Relaxed surfaces of Zr4Pt2N (Fd-3m)

Miller indices refer to the conventional cell with roughly a = 12.5 Å. A slab's termination, or an adsorbate's site, needn't be the most stable one. Unless it was free, the lattice is the bulk crystal's, which may come from another functional.

A (100) slab with Zr4 beyond the crystal's formula (6 N, 12 Pt and 28 Zr atoms), relaxed in r2SCAN:
46
Lattice="8.8487 0 0 0 8.8487 0 0 0 24.3855" pbc="T T F"
Zr 0.744 1.767 7.679
Zr 3.68 1.767 7.679
Zr 0.744 7.082 7.679
Zr 3.68 7.082 7.679
Zr 2.212 4.424 8.505
Pt 4.946 4.424 8.657
Pt 8.327 4.424 8.657
Zr 6.637 2.232 8.953
Zr 6.637 6.616 8.953
N 2.212 2.215 9.217
N 2.212 6.633 9.217
Pt 4.958 0 9.374
Pt 8.315 0 9.374
Zr 2.212 0 9.91
Zr 0.603 2.811 10.682
Zr 3.821 2.811 10.682
Zr 0.603 6.038 10.682
Zr 3.821 6.038 10.682
Zr 6.637 4.424 11.388
Pt 6.637 1.683 11.684
Pt 6.637 7.166 11.684
Zr 0 0 12.193
Zr 4.424 0 12.193
N 0 4.424 12.193
N 4.424 4.424 12.193
Pt 2.212 1.683 12.702
Pt 2.212 7.166 12.702
Zr 2.212 4.424 12.997
Zr 5.027 2.811 13.703
Zr 8.246 2.811 13.703
Zr 5.027 6.038 13.703
Zr 8.246 6.038 13.703
Zr 6.637 0 14.476
Pt 0.534 0 15.012
Pt 3.891 0 15.012
N 6.637 2.215 15.169
N 6.637 6.633 15.169
Zr 2.212 2.232 15.433
Zr 2.212 6.616 15.433
Pt 0.522 4.424 15.729
Pt 3.902 4.424 15.729
Zr 6.637 4.424 15.88
Zr 5.168 1.767 16.707
Zr 8.105 1.767 16.707
Zr 5.168 7.082 16.707
Zr 8.105 7.082 16.707

A (100) slab with Pt4Zr8 beyond the crystal's formula (14 N, 32 Pt and 64 Zr atoms), relaxed in r2SCAN:
110
Lattice="12.514 0 0 0 12.514 0 0 0 27.514" pbc="T T F"
Zr 7.534 2.278 7.714
Zr 5.362 4.408 7.697
Zr 10.153 4.887 7.75
Zr 8.029 7.025 7.706
Zr 4.608 1.422 8.513
Zr 10.947 7.79 8.475
Pt 2.632 3.633 8.811
Pt 0.279 5.632 8.795
Pt 8.86 9.769 8.783
Pt 6.856 12.153 8.778
Zr 3 6.354 8.948
Zr 9.58 0.022 9.023
Zr 6.145 9.427 8.986
Zr 12.372 2.819 9.146
Pt 5.782 6.643 9.124
N 6.147 3.083 9.193
N 9.375 6.292 9.241
Pt 9.609 2.786 9.338
N 3.271 0.033 9.35
Pt 12.279 12.503 9.385
Zr 1.911 10.984 9.563
Pt 3.626 8.844 9.83
Zr 7.734 4.733 9.859
Zr 10.892 10.108 10.587
Zr 2.391 1.566 10.655
Zr 6.949 1.595 10.707
Zr 4.615 3.857 10.668
Zr 10.882 5.531 10.734
Zr 0.724 7.765 10.68
Zr 8.63 7.833 10.703
Zr 4.749 11.773 10.749
Zr 1.511 4.673 11.42
Zr 7.833 10.982 11.425
Pt 9.725 0.459 11.733
Pt 3.408 6.637 11.71
Pt 12.069 2.795 11.833
Pt 5.865 9.119 11.751
Zr 12.501 0.031 12.012
Zr 6.115 6.406 12.05
N 3.082 3.153 12.213
Zr 9.35 3.16 12.199
N 12.489 6.256 12.228
N 9.364 9.41 12.198
N 6.275 0.011 12.255
Zr 3.018 9.497 12.31
Pt 0.284 9.788 12.454
Pt 6.604 3.647 12.589
Pt 8.877 5.887 12.725
Pt 2.725 12.209 12.707
Zr 4.679 1.587 12.992
Zr 10.927 7.831 12.971
Zr 3.831 4.726 13.719
Zr 10.103 10.989 13.687
Zr 7.821 0.724 13.757
Zr 1.564 2.411 13.757
Zr 11.811 4.726 13.795
Zr 1.564 6.953 13.757
Zr 7.821 8.722 13.757
Zr 5.539 10.989 13.827
Zr 10.964 1.587 14.522
Zr 4.715 7.831 14.543
Pt 6.765 5.887 14.789
Pt 0.403 12.209 14.807
Pt 9.038 3.647 14.925
Pt 2.845 9.788 15.06
Zr 0.111 9.497 15.204
N 9.367 0.011 15.259
N 0.046 3.153 15.3
Zr 6.293 3.16 15.315
N 3.153 6.256 15.286
N 6.279 9.41 15.316
Zr 3.142 0.031 15.502
Zr 9.528 6.406 15.464
Pt 3.574 2.795 15.681
Pt 5.917 0.459 15.781
Pt 12.235 6.637 15.803
Pt 9.778 9.119 15.763
Zr 1.618 4.673 16.094
Zr 7.809 10.982 16.089
Zr 8.694 1.595 16.807
Zr 11.028 3.857 16.846
Zr 4.76 5.531 16.78
Zr 2.405 7.765 16.834
Zr 7.012 7.833 16.811
Zr 10.894 11.773 16.765
Zr 0.738 1.566 16.859
Zr 4.751 10.108 16.927
Zr 7.908 4.733 17.655
Pt 12.017 8.844 17.684
Zr 1.218 10.984 17.951
Pt 3.364 12.503 18.129
N 12.371 0.033 18.164
Pt 6.033 2.786 18.176
N 9.495 3.083 18.321
N 6.268 6.292 18.273
Zr 3.27 2.819 18.368
Pt 9.86 6.643 18.39
Zr 6.063 0.022 18.491
Zr 9.497 9.427 18.528
Zr 0.128 6.354 18.566
Pt 0.497 3.633 18.703
Pt 2.85 5.632 18.719
Pt 6.783 9.769 18.73
Pt 8.786 12.153 18.736
Zr 11.035 1.422 19.001
Zr 4.695 7.79 19.039
Zr 8.109 2.278 19.8
Zr 10.281 4.408 19.817
Zr 5.49 4.887 19.764
Zr 7.614 7.025 19.808

A (100) slab with Zr2 beyond the crystal's formula (16 N, 32 Pt and 66 Zr atoms), relaxed in r2SCAN:
114
Lattice="12.514 0 0 0 12.514 0 0 0 27.514" pbc="T T F"
Zr 7.051 1.343 7.702
Zr 2.287 1.824 7.691
Zr 4.448 3.956 7.75
Zr 5.039 11.559 7.706
Zr 8.483 8.132 7.791
Zr 1.46 4.845 8.497
Zr 7.993 11.075 8.535
Pt 9.755 0.719 8.735
Pt 5.917 8.885 8.653
Pt 12.076 2.635 8.783
Pt 3.814 6.566 8.796
Zr 3.155 9.282 8.94
Zr 9.316 3.407 9.003
Zr 12.459 12.446 8.955
N 9.374 9.407 9.11
Pt 2.727 12.063 9.083
N 3.039 3.152 9.188
Zr 6.519 6.063 9.219
N 6.27 12.457 9.224
Pt 9.244 6.095 9.319
N 0.149 6.262 9.323
Pt 6.548 3.332 9.365
Zr 11.237 7.914 9.58
Zr 4.623 1.454 9.842
Pt 0.631 9.958 9.789
Zr 11.753 4.738 10.621
Zr 10.155 10.934 10.606
Zr 7.795 0.717 10.72
Zr 1.491 2.414 10.663
Zr 3.805 4.636 10.716
Zr 1.619 7.017 10.695
Zr 7.814 8.672 10.717
Zr 5.548 10.898 10.695
Zr 10.894 1.601 11.401
Zr 4.729 7.762 11.431
Pt 8.944 3.518 11.739
Pt 2.805 9.665 11.7
Pt 0.283 12.177 11.71
Pt 6.655 5.811 11.895
Zr 2.999 12.37 12.035
Zr 9.395 6.257 12.066
N 9.391 0.012 12.21
Zr 6.225 3.076 12.2
N 12.468 3.135 12.21
N 3.155 6.25 12.23
Zr 12.487 9.35 12.249
N 6.251 9.355 12.228
Pt 3.477 2.604 12.591
Pt 9.754 8.991 12.551
Pt 5.766 0.353 12.729
Pt 12.122 6.62 12.683
Zr 1.544 4.692 12.975
Zr 7.836 10.961 12.971
Zr 0.698 1.57 13.73
Zr 2.427 7.813 13.746
Zr 8.688 1.57 13.784
Zr 10.95 3.865 13.757
Zr 4.693 5.515 13.757
Zr 6.959 7.813 13.768
Zr 4.693 10.074 13.757
Zr 10.95 11.831 13.757
Zr 7.841 4.692 14.539
Zr 1.549 10.961 14.543
Pt 3.62 0.353 14.785
Pt 9.778 6.62 14.831
Pt 5.909 2.604 14.923
Pt 12.146 8.991 14.963
N 12.508 0.012 15.304
Zr 3.161 3.076 15.314
N 9.431 3.135 15.304
N 6.23 6.25 15.284
Zr 9.413 9.35 15.265
N 3.134 9.355 15.286
Zr 12.504 6.257 15.448
Zr 6.386 12.37 15.479
Pt 2.73 5.811 15.619
Pt 0.441 3.518 15.775
Pt 6.581 9.665 15.813
Pt 9.103 12.177 15.804
Zr 11.005 1.601 16.113
Zr 4.656 7.762 16.083
Zr 1.59 0.717 16.794
Zr 5.58 4.636 16.798
Zr 7.766 7.017 16.819
Zr 1.571 8.672 16.797
Zr 3.837 10.898 16.819
Zr 7.895 2.414 16.851
Zr 10.146 4.738 16.893
Zr 11.744 10.934 16.908
Zr 4.763 1.454 17.672
Pt 8.754 9.958 17.725
Zr 10.663 7.914 17.934
Pt 2.838 3.332 18.149
Pt 0.142 6.095 18.195
N 9.236 6.262 18.191
N 6.347 3.152 18.326
Zr 2.866 6.063 18.295
N 3.115 12.457 18.29
N 0.011 9.407 18.404
Pt 6.659 12.063 18.431
Zr 0.07 3.407 18.511
Zr 6.231 9.282 18.574
Zr 9.441 12.446 18.559
Pt 9.823 2.635 18.731
Pt 5.572 6.566 18.718
Pt 12.144 0.719 18.779
Pt 3.468 8.885 18.861
Zr 7.925 4.845 19.017
Zr 1.392 11.075 18.979
Zr 0.903 8.132 19.723
Zr 2.335 1.343 19.812
Zr 7.098 1.824 19.823
Zr 4.937 3.956 19.764
Zr 4.346 11.559 19.808

A (100) slab with NZr4 beyond the crystal's formula (16 N, 30 Pt and 64 Zr atoms), relaxed in r2SCAN:
110
Lattice="12.514 0 0 0 12.514 0 0 0 27.514" pbc="T T F"
Zr 7.129 1.296 7.74
Zr 2.19 1.899 7.706
Zr 4.374 4.025 7.734
Zr 4.991 11.607 7.711
Zr 1.403 4.92 8.503
Zr 8.008 10.845 8.472
Pt 9.723 0.672 8.788
Pt 12.018 2.654 8.826
Pt 3.741 6.627 8.793
Pt 5.724 8.942 8.805
Zr 3.013 9.348 9
Zr 12.451 12.446 8.97
Zr 6.428 6.175 9.105
Pt 2.7 12.123 9.088
N 3.002 3.205 9.187
Pt 6.528 3.449 9.244
Zr 9.263 3.363 9.157
N 6.294 12.435 9.193
N 0.024 6.258 9.346
N 9.343 9.449 9.276
Zr 11.079 7.972 9.67
Zr 4.612 1.513 9.82
Pt 0.506 9.932 9.841
Zr 7.813 8.659 10.601
Zr 7.788 0.695 10.718
Zr 1.49 2.443 10.682
Zr 3.79 4.686 10.714
Zr 11.774 4.741 10.689
Zr 1.539 7.034 10.723
Zr 5.54 10.912 10.69
Zr 10.14 10.967 10.654
Zr 10.908 1.597 11.429
Zr 4.687 7.794 11.431
Pt 0.293 12.152 11.726
Pt 8.948 3.493 11.806
Pt 6.615 5.815 11.752
Pt 2.746 9.675 11.765
Zr 9.345 6.221 11.946
Zr 3.015 12.395 12.038
Zr 6.225 3.097 12.145
N 9.382 0.009 12.23
N 12.474 3.124 12.237
N 6.233 9.352 12.214
N 3.122 6.261 12.251
Zr 12.419 9.312 12.315
Pt 9.689 8.955 12.512
Pt 3.486 2.645 12.61
Pt 5.779 0.37 12.712
Pt 12.076 6.599 12.753
Zr 1.543 4.696 13.021
Zr 7.817 10.933 12.964
Zr 0.718 1.543 13.727
Zr 6.979 7.793 13.705
Zr 8.667 1.543 13.787
Zr 10.95 3.862 13.757
Zr 4.693 5.525 13.757
Zr 2.407 7.793 13.809
Zr 4.693 10.075 13.757
Zr 10.95 11.827 13.757
Zr 7.842 4.696 14.493
Zr 1.568 10.933 14.55
Pt 3.607 0.37 14.802
Pt 9.823 6.599 14.761
Pt 5.9 2.645 14.904
Pt 12.21 8.955 15.002
Zr 9.48 9.312 15.199
N 0.004 0.009 15.284
N 9.425 3.124 15.277
N 6.264 6.261 15.263
N 3.152 9.352 15.3
Zr 3.161 3.097 15.369
Zr 6.37 12.395 15.476
Zr 0.041 6.221 15.568
Pt 0.437 3.493 15.708
Pt 6.639 9.675 15.749
Pt 2.77 5.815 15.762
Pt 9.092 12.152 15.788
Zr 10.992 1.597 16.085
Zr 4.698 7.794 16.083
Zr 1.598 0.695 16.796
Zr 7.896 2.443 16.832
Zr 5.596 4.686 16.8
Zr 10.125 4.741 16.825
Zr 7.846 7.034 16.791
Zr 3.845 10.912 16.824
Zr 1.573 8.659 16.913
Zr 11.76 10.967 16.86
Zr 4.773 1.513 17.694
Pt 8.879 9.932 17.673
Zr 10.821 7.972 17.844
N 9.362 6.258 18.168
N 0.042 9.449 18.238
N 6.384 3.205 18.327
Pt 2.857 3.449 18.27
N 3.091 12.435 18.321
Zr 0.122 3.363 18.357
Zr 2.957 6.175 18.409
Pt 6.685 12.123 18.426
Zr 6.373 9.348 18.514
Zr 9.448 12.446 18.544
Pt 12.176 0.672 18.726
Pt 9.881 2.654 18.688
Pt 5.645 6.627 18.72
Pt 3.662 8.942 18.709
Zr 7.982 4.92 19.011
Zr 1.378 10.845 19.042
Zr 2.256 1.296 19.774
Zr 7.196 1.899 19.808
Zr 5.012 4.025 19.78
Zr 4.394 11.607 19.803

A (100) slab (16 N, 32 Pt and 64 Zr atoms), relaxed in r2SCAN:
112
Lattice="12.514 0 0 0 12.514 0 0 0 27.514" pbc="T T F"
Zr 7.116 1.271 7.698
Zr 2.269 1.857 7.698
Zr 4.4 3.988 7.698
Zr 4.986 11.655 7.698
Zr 1.413 4.844 8.471
Zr 7.972 10.798 8.471
Pt 9.772 0.549 8.765
Pt 12.127 2.58 8.765
Pt 3.677 6.644 8.765
Pt 5.708 8.999 8.765
Zr 9.379 3.242 8.983
Zr 6.371 6.251 8.983
Zr 3.015 9.392 8.983
Zr 0.006 12.4 8.983
N 3.062 3.194 9.191
Pt 6.611 3.482 9.181
Pt 2.775 12.16 9.181
N 6.323 12.448 9.191
N 0.058 6.199 9.292
N 9.328 9.443 9.292
Zr 10.95 7.821 9.609
Zr 4.693 1.564 9.825
Pt 8.925 5.796 9.788
Pt 0.461 9.846 9.788
Zr 11.734 4.702 10.62
Zr 1.555 7.037 10.62
Zr 7.831 8.605 10.62
Zr 10.166 10.94 10.62
Zr 7.835 0.698 10.686
Zr 1.55 2.431 10.686
Zr 3.826 4.707 10.686
Zr 5.559 10.935 10.686
Zr 10.95 1.564 11.41
Zr 4.693 7.821 11.41
Pt 9.034 3.494 11.736
Pt 6.623 5.905 11.736
Pt 2.763 9.737 11.736
Pt 0.352 12.148 11.736
Zr 6.316 3.188 12.099
Zr 3.069 12.455 12.099
N 9.404 0.016 12.215
N 12.496 3.113 12.215
N 3.144 6.275 12.215
N 6.241 9.367 12.215
Zr 9.452 6.324 12.268
Zr 12.447 9.319 12.268
Pt 12.183 6.588 12.558
Pt 9.717 9.054 12.558
Pt 5.825 0.432 12.661
Pt 3.561 2.696 12.661
Zr 1.569 4.688 12.958
Zr 7.816 10.955 12.958
Zr 0.707 1.564 13.757
Zr 8.678 1.564 13.757
Zr 10.95 3.825 13.757
Zr 4.693 5.55 13.757
Zr 2.432 7.821 13.757
Zr 6.953 7.821 13.757
Zr 4.693 10.093 13.757
Zr 10.95 11.818 13.757
Zr 7.816 4.688 14.556
Zr 1.569 10.955 14.556
Pt 3.561 0.432 14.853
Pt 5.825 2.696 14.853
Pt 9.717 6.588 14.956
Pt 12.183 9.054 14.956
Zr 12.447 6.324 15.246
Zr 9.452 9.319 15.246
N 12.496 0.016 15.299
N 9.404 3.113 15.299
N 6.241 6.275 15.299
N 3.144 9.367 15.299
Zr 3.069 3.188 15.415
Zr 6.316 12.455 15.415
Pt 0.352 3.494 15.778
Pt 2.763 5.905 15.778
Pt 6.623 9.737 15.778
Pt 9.034 12.148 15.778
Zr 10.95 1.564 16.104
Zr 4.693 7.821 16.104
Zr 1.55 0.698 16.828
Zr 7.835 2.431 16.828
Zr 5.559 4.707 16.828
Zr 3.826 10.935 16.828
Zr 10.166 4.702 16.894
Zr 7.831 7.037 16.894
Zr 1.555 8.605 16.894
Zr 11.734 10.94 16.894
Zr 4.693 1.564 17.688
Pt 0.461 5.796 17.726
Pt 8.925 9.846 17.726
Zr 10.95 7.821 17.905
N 9.328 6.199 18.222
N 0.058 9.443 18.222
N 6.323 3.194 18.323
Pt 2.775 3.482 18.333
Pt 6.611 12.16 18.333
N 3.062 12.448 18.323
Zr 0.006 3.242 18.531
Zr 3.015 6.251 18.531
Zr 6.371 9.392 18.531
Zr 9.379 12.4 18.531
Pt 12.127 0.549 18.748
Pt 9.772 2.58 18.748
Pt 5.708 6.644 18.748
Pt 3.677 8.999 18.748
Zr 7.972 4.844 19.043
Zr 1.413 10.798 19.043
Zr 2.269 1.271 19.816
Zr 7.116 1.857 19.816
Zr 4.986 3.988 19.816
Zr 4.4 11.655 19.816

A (100) slab with Pt8Zr16 beyond the crystal's formula (12 N, 32 Pt and 64 Zr atoms), relaxed in r2SCAN:
108
Lattice="12.514 0 0 0 12.514 0 0 0 27.514" pbc="T T F"
Zr 7.606 2.363 7.71
Zr 5.492 4.478 7.71
Zr 10.151 4.908 7.71
Zr 8.036 7.022 7.71
Zr 4.7 1.571 8.474
Zr 10.943 7.814 8.474
Pt 2.794 3.622 8.764
Pt 0.335 5.764 8.764
Pt 8.892 9.72 8.764
Pt 6.75 12.179 8.764
Zr 0.048 3.01 8.975
Zr 3.08 6.376 8.975
Zr 6.138 9.434 8.975
Zr 9.504 12.466 8.975
Pt 9.772 2.742 9.244
N 6.232 3.104 9.237
N 9.41 6.282 9.237
Pt 5.87 6.644 9.244
Pt 12.148 0.366 9.732
Pt 3.495 9.019 9.732
Zr 1.564 10.95 9.699
Zr 7.821 4.693 9.886
Zr 2.383 1.611 10.655
Zr 6.994 1.574 10.707
Zr 4.702 3.865 10.707
Zr 10.94 5.52 10.707
Zr 0.745 7.774 10.655
Zr 8.649 7.812 10.707
Zr 10.903 10.131 10.655
Zr 4.74 11.769 10.655
Zr 1.564 4.693 11.425
Zr 7.821 10.95 11.425
Pt 9.751 0.351 11.716
Pt 12.163 2.763 11.716
Pt 3.48 6.623 11.716
Pt 5.891 9.034 11.716
Zr 9.461 3.053 12.127
Zr 6.181 6.333 12.127
N 6.273 0.002 12.217
N 3.13 3.145 12.217
N 12.512 6.241 12.217
N 9.369 9.384 12.217
Zr 3.066 9.448 12.257
Zr 0.063 12.451 12.257
Pt 0.329 9.715 12.519
Pt 2.799 12.184 12.519
Pt 6.713 3.584 12.669
Pt 8.93 5.801 12.669
Zr 4.709 1.58 12.966
Zr 10.934 7.805 12.966
Zr 7.821 0.689 13.757
Zr 1.564 2.423 13.757
Zr 3.817 4.693 13.757
Zr 11.825 4.693 13.757
Zr 1.564 6.962 13.757
Zr 7.821 8.697 13.757
Zr 5.552 10.95 13.757
Zr 10.091 10.95 13.757
Zr 10.934 1.58 14.548
Zr 4.709 7.805 14.548
Pt 8.93 3.584 14.845
Pt 6.713 5.801 14.845
Pt 2.799 9.715 14.995
Pt 0.329 12.184 14.995
N 9.369 0.002 15.297
N 12.512 3.145 15.297
N 3.13 6.241 15.297
Zr 0.063 9.448 15.257
N 6.273 9.384 15.297
Zr 3.066 12.451 15.257
Zr 6.181 3.053 15.387
Zr 9.461 6.333 15.387
Pt 5.891 0.351 15.798
Pt 3.48 2.763 15.798
Pt 12.163 6.623 15.798
Pt 9.751 9.034 15.798
Zr 1.564 4.693 16.089
Zr 7.821 10.95 16.089
Zr 8.649 1.574 16.807
Zr 10.94 3.865 16.807
Zr 4.702 5.52 16.807
Zr 6.994 7.812 16.807
Zr 0.745 1.611 16.859
Zr 2.383 7.774 16.859
Zr 4.74 10.131 16.859
Zr 10.903 11.769 16.859
Zr 7.821 4.693 17.628
Pt 3.495 0.366 17.782
Pt 12.148 9.019 17.782
Zr 1.564 10.95 17.815
Pt 5.87 2.742 18.27
N 9.41 3.104 18.277
N 6.232 6.282 18.277
Pt 9.772 6.644 18.27
Zr 3.08 3.01 18.539
Zr 0.048 6.376 18.539
Zr 9.504 9.434 18.539
Zr 6.138 12.466 18.539
Pt 0.335 3.622 18.75
Pt 2.794 5.764 18.75
Pt 6.75 9.72 18.75
Pt 8.892 12.179 18.75
Zr 10.943 1.571 19.04
Zr 4.7 7.814 19.04
Zr 8.036 2.363 19.804
Zr 10.151 4.478 19.804
Zr 5.492 4.908 19.804
Zr 7.606 7.022 19.804

A (100) slab with Pt4Zr16 beyond the crystal's formula (14 N, 32 Pt and 72 Zr atoms), relaxed in r2SCAN:
118
Lattice="12.514 0 0 0 12.514 0 0 0 27.514" pbc="T T F"
Zr 6.982 1.286 7.646
Zr 2.421 1.734 7.696
Zr 4.499 3.807 7.679
Zr 11.13 5.596 7.684
Zr 0.607 7.574 7.661
Zr 8.623 8.041 7.693
Zr 10.695 10.152 7.657
Zr 4.904 11.743 7.673
Zr 1.625 4.637 8.445
Zr 7.811 10.925 8.552
Pt 9.787 0.36 8.664
Pt 12.199 2.75 8.688
Pt 3.595 6.557 8.674
Pt 5.924 8.924 8.707
Zr 9.437 3.115 8.901
Zr 3.184 9.317 8.878
Zr 0.01 12.503 9.013
Zr 6.346 6.185 9.06
N 3.154 3.098 9.246
N 9.382 9.404 9.224
N 6.266 12.479 9.218
Pt 6.655 3.402 9.301
Pt 0.41 9.687 9.275
Pt 2.785 12.088 9.415
Pt 9.145 5.875 9.49
Zr 4.705 1.526 9.892
Zr 10.917 7.895 9.912
Zr 1.688 7.013 10.643
Zr 7.844 0.737 10.67
Zr 1.603 2.394 10.715
Zr 11.782 4.644 10.695
Zr 3.887 4.658 10.697
Zr 7.856 8.666 10.739
Zr 5.545 10.935 10.698
Zr 10.108 10.977 10.696
Zr 10.953 1.588 11.426
Zr 4.751 7.817 11.422
Pt 2.843 9.756 11.646
Pt 9.049 3.548 11.669
Pt 6.672 5.94 11.81
Pt 0.361 12.238 11.76
Zr 6.345 3.218 12.119
Zr 0.118 9.508 12.072
N 9.402 0.043 12.218
N 0.009 3.143 12.225
N 3.172 6.269 12.19
N 6.267 9.383 12.249
Zr 3.092 12.474 12.202
Zr 9.433 6.289 12.28
Pt 12.198 6.723 12.464
Pt 5.855 0.456 12.597
Pt 3.601 2.7 12.69
Pt 9.871 9.023 12.717
Zr 1.577 4.712 12.943
Zr 7.826 10.968 12.964
Zr 8.684 1.615 13.723
Zr 2.423 7.857 13.699
Zr 0.701 1.615 13.791
Zr 10.95 3.855 13.757
Zr 4.693 5.574 13.757
Zr 6.963 7.857 13.815
Zr 4.693 10.093 13.757
Zr 10.95 11.842 13.757
Zr 1.559 10.968 14.55
Zr 7.808 4.712 14.571
Pt 5.784 2.7 14.824
Pt 12.028 9.023 14.797
Pt 3.53 0.456 14.917
Pt 9.701 6.723 15.05
Zr 12.466 6.289 15.234
N 12.497 0.043 15.296
N 9.376 3.143 15.289
N 6.213 6.269 15.324
N 3.119 9.383 15.265
Zr 6.294 12.474 15.312
Zr 3.04 3.218 15.395
Zr 9.268 9.508 15.442
Pt 2.713 5.94 15.704
Pt 0.336 3.548 15.845
Pt 9.025 12.238 15.754
Pt 6.543 9.756 15.868
Zr 10.946 1.588 16.088
Zr 4.635 7.817 16.092
Zr 1.541 0.737 16.844
Zr 7.782 2.394 16.799
Zr 10.117 4.644 16.819
Zr 5.498 4.658 16.817
Zr 1.529 8.666 16.775
Zr 3.84 10.935 16.816
Zr 11.791 10.977 16.818
Zr 7.697 7.013 16.871
Zr 4.68 1.526 17.622
Zr 10.983 7.895 17.602
Pt 0.241 5.875 18.024
Pt 6.6 12.088 18.099
Pt 2.73 3.402 18.213
Pt 8.976 9.687 18.239
N 6.231 3.098 18.268
N 0.003 9.404 18.29
N 3.119 12.479 18.296
Zr 3.04 6.185 18.454
Zr 9.376 12.503 18.501
Zr 12.462 3.115 18.613
Zr 6.202 9.317 18.636
Pt 12.112 0.36 18.85
Pt 9.7 2.75 18.826
Pt 5.79 6.557 18.84
Pt 3.461 8.924 18.807
Zr 1.574 10.925 18.962
Zr 7.76 4.637 19.069
Zr 6.965 1.734 19.818
Zr 4.886 3.807 19.835
Zr 10.769 5.596 19.83
Zr 0.762 8.041 19.821
Zr 4.482 11.743 19.841
Zr 2.403 1.286 19.868
Zr 8.778 7.574 19.853
Zr 11.205 10.152 19.857

A (100) slab with NPt2Zr2 beyond the crystal's formula (20 N, 40 Pt and 78 Zr atoms), relaxed in r2SCAN:
138
Lattice="8.8487 0 0 0 17.6974 0 0 0 30.6425" pbc="T T F"
Zr 0.012 11.709 7.736
Zr 4.408 11.712 7.732
Zr 4.213 2.884 7.765
Zr 6.821 4.587 8.512
Zr 6.633 13.625 8.503
Pt 6.638 10.376 8.628
Pt 6.492 1.488 8.753
Zr 0.179 0.044 8.931
Pt 6.639 7.437 8.945
Pt 2.21 10.659 8.93
Pt 6.633 16.354 8.904
Zr 4.216 8.808 9.042
N 4.58 4.349 9.104
Zr 0.219 8.791 9.051
Zr 4.188 17.59 9.059
Pt 2.28 1.787 9.208
N 4.498 13.202 9.155
N 8.767 13.207 9.153
N 8.738 4.444 9.309
Zr 2.03 4.504 9.591
Zr 2.213 13.353 9.644
Pt 2.24 7.211 9.946
Pt 2.12 16.067 9.891
Zr 8.263 2.699 10.529
Zr 4.938 5.971 10.588
Zr 8.311 14.859 10.623
Zr 5.065 2.712 10.656
Zr 8.271 6.043 10.746
Zr 5.046 11.549 10.68
Zr 8.221 11.548 10.679
Zr 4.974 14.833 10.651
Zr 6.617 8.769 11.438
Zr 6.647 17.63 11.415
Pt 0.532 17.562 11.718
Pt 0.525 8.686 11.801
Pt 3.883 8.695 11.805
Pt 3.893 17.54 11.792
Zr 2.206 10.858 11.907
Zr 2.21 2.048 11.957
N 6.653 2.104 12.149
N 6.635 10.944 12.169
N 6.648 15.423 12.222
N 6.614 6.581 12.257
Zr 2.201 6.364 12.448
Zr 2.219 15.244 12.414
Pt 0.495 4.214 12.595
Pt 3.902 4.23 12.552
Pt 0.537 13.08 12.566
Pt 3.89 13.07 12.573
Zr 6.632 4.371 12.908
Zr 6.643 13.244 12.918
Zr 5.004 1.536 13.721
Zr 8.278 1.553 13.679
Zr 4.995 10.391 13.741
Zr 8.269 10.387 13.737
Zr 5.042 7.187 13.802
Zr 8.211 7.195 13.847
Zr 5.065 16.035 13.798
Zr 8.237 16.047 13.787
Zr 2.222 17.685 14.546
Zr 2.201 8.833 14.571
Pt 2.221 2.792 14.762
Pt 2.209 11.621 14.752
Pt 2.211 6.1 15.124
Pt 2.21 14.947 15.094
N 0.006 0.003 15.299
Zr 0 4.424 15.321
Zr 4.424 4.424 15.321
N 8.843 8.846 15.343
N 4.418 8.851 15.328
Zr 0 13.273 15.321
Zr 4.424 13.273 15.321
N 4.43 17.695 15.314
Pt 6.638 2.748 15.518
Pt 6.638 11.599 15.548
Pt 6.628 6.056 15.88
Pt 6.64 14.925 15.891
Zr 6.648 0.016 16.071
Zr 6.627 8.861 16.097
Zr 0.638 1.654 16.795
Zr 3.807 1.661 16.841
Zr 3.784 10.511 16.844
Zr 3.844 7.312 16.921
Zr 0.612 10.499 16.856
Zr 0.58 16.159 16.906
Zr 3.854 16.155 16.901
Zr 0.571 7.296 16.963
Zr 2.216 4.477 17.734
Zr 2.205 13.302 17.725
Pt 8.353 4.634 18.047
Pt 4.947 4.619 18.09
Pt 4.959 13.476 18.07
Pt 8.312 13.466 18.076
Zr 6.648 2.484 18.194
Zr 6.63 11.303 18.228
N 2.235 2.267 18.386
N 2.201 11.123 18.42
N 2.196 6.744 18.493
N 2.214 15.602 18.473
Zr 6.638 6.8 18.686
Zr 6.643 15.689 18.736
Pt 4.966 0.153 18.837
Pt 8.324 0.163 18.842
Pt 4.955 9.006 18.85
Pt 8.317 8.984 18.924
Zr 2.231 0.08 19.204
Zr 2.202 8.916 19.227
Zr 0.578 2.806 19.896
Zr 3.784 6.136 19.986
Zr 0.538 11.687 20.02
Zr 3.875 11.713 19.991
Zr 0.628 14.998 19.963
Zr 3.803 14.997 19.962
Zr 3.911 2.878 20.054
Zr 0.586 6.149 20.114
Pt 6.609 1.638 20.696
Pt 6.728 10.479 20.752
Zr 6.635 13.194 20.999
Zr 6.819 4.344 21.051
N 0.111 4.404 21.333
Pt 6.569 7.062 21.434
N 4.269 4.5 21.538
N 0.082 13.339 21.489
N 4.351 13.344 21.487
Zr 4.632 0.041 21.6
Zr 8.629 0.058 21.592
Zr 4.661 8.957 21.584
Pt 2.21 1.412 21.697
Zr 8.67 8.805 21.711
Pt 2.216 10.192 21.738
Pt 6.639 15.887 21.712
Pt 2.357 7.361 21.889
Pt 2.211 16.17 22.015
Zr 2.027 4.262 22.131
Zr 2.215 12.921 22.139
Zr 4.636 5.965 22.877
Zr 4.441 14.834 22.91
Zr 8.836 14.837 22.907
